Relaxed structures: InP/Hg0.5Zn0.5Se on InP(110)

Each layer is strained to the substrate's lattice, and an alloy is one quasirandom cell.

A superlattice of the two layers (Hg16In32P32Se32Zn16), relaxed in r2SCAN:
128
Lattice="8.3226 0 0 0 11.77 0 0 0 33.3407" pbc="T T T"
P 6.238 4.375 0.915
P 6.231 10.252 0.944
P 2.083 10.287 0.96
In 8.303 11.708 1.038
P 2.073 4.509 1.098
In 4.2 5.882 1.057
In 8.271 5.888 1.084
In 4.171 11.715 1.057
P 4.162 1.507 3.068
P 8.317 1.496 3.056
In 2.074 2.969 3.113
In 6.243 2.984 3.051
P 4.167 7.397 3.094
P 8.31 7.396 3.122
In 2.076 8.861 3.06
In 6.239 8.874 3.076
In 0 0.037 5.15
P 2.079 10.333 5.147
In 4.157 0.041 5.161
P 2.078 4.439 5.193
P 6.24 4.435 5.152
In 4.161 5.909 5.163
In 8.319 5.91 5.186
P 6.239 10.343 5.159
P 0 1.504 7.232
In 6.239 2.97 7.237
P 4.162 7.395 7.231
P 8.321 7.4 7.248
In 2.082 8.867 7.228
In 6.239 8.87 7.238
P 4.16 1.498 7.255
In 2.082 2.971 7.268
In 4.164 0.034 9.345
In 8.322 0.033 9.31
P 2.082 4.457 9.335
P 6.242 4.452 9.314
In 4.164 5.925 9.308
In 8.321 5.924 9.319
P 2.081 10.335 9.313
P 6.243 10.33 9.33
P 0.001 1.523 11.374
P 4.165 1.517 11.424
In 2.085 2.987 11.413
In 6.242 2.989 11.4
P 0.002 7.382 11.402
P 4.164 7.393 11.388
In 2.081 8.859 11.387
In 6.246 8.861 11.414
In 0.003 0.051 13.448
P 2.089 10.37 13.44
In 4.164 0.071 13.528
P 2.093 4.433 13.516
P 6.237 4.443 13.502
In 0.006 5.904 13.48
In 4.162 5.912 13.457
P 6.24 10.369 13.477
P 0.004 1.531 15.504
In 6.202 2.901 15.534
P 4.165 7.423 15.493
P 0.008 7.462 15.483
In 2.102 8.873 15.481
In 6.233 8.865 15.519
In 2.137 2.899 15.559
P 4.175 1.391 15.707
Hg 8.263 0.123 17.504
Hg 8.291 6.031 17.465
Hg 4.18 6.071 17.536
Zn 4.184 11.758 17.598
Se 6.238 4.317 17.741
Se 2.081 4.366 17.729
Se 2.176 10.319 17.665
Se 6.131 10.22 17.794
Se 4.174 1.109 19.817
Se 8.2 7.436 19.757
Se 0.006 1.235 19.944
Hg 2.143 2.791 19.879
Hg 6.21 2.811 19.942
Se 4.311 7.301 19.927
Hg 2.133 8.815 19.901
Zn 6.215 8.842 19.877
Se 2.204 4.51 21.893
Zn 4.192 5.921 21.944
Hg 8.261 5.885 21.904
Se 6.24 10.243 21.914
Zn 4.199 11.642 21.937
Zn 8.28 11.643 21.955
Se 6.09 4.37 22.081
Se 2.08 10.384 22.05
Se 8.203 1.412 23.856
Hg 2.15 2.801 23.943
Se 4.16 7.466 23.851
Zn 6.21 8.847 23.948
Se 4.308 1.262 23.979
Zn 6.208 2.818 23.98
Se 0.001 7.592 23.96
Zn 2.114 8.854 23.954
Se 6.22 4.221 25.969
Hg 8.258 5.914 26.002
Hg 4.182 5.95 26.026
Se 2.199 10.244 25.955
Zn 4.197 11.634 26.011
Hg 8.262 11.653 26.034
Se 2.07 4.359 26.082
Se 6.102 10.102 26.073
Se 4.177 1.109 28.131
Hg 2.155 2.807 28.224
Hg 6.199 2.845 28.23
Se 8.206 7.475 28.151
Hg 2.142 8.865 28.235
Zn 6.212 8.86 28.21
Se 0.005 1.26 28.306
Se 4.31 7.33 28.302
Se 2.212 4.51 30.244
Zn 4.198 11.644 30.247
Zn 4.19 5.928 30.297
Hg 8.278 5.881 30.256
Se 6.242 10.238 30.261
Zn 8.284 11.651 30.304
Se 6.1 4.384 30.383
Se 2.081 10.371 30.428
Se 4.27 1.417 32.185
Se 8.208 1.46 32.205
Se 4.161 7.461 32.249
Zn 6.216 2.954 32.391
Se 0 7.551 32.364
Zn 2.105 8.917 32.418
Zn 6.218 8.917 32.365
Hg 2.104 3.019 32.491
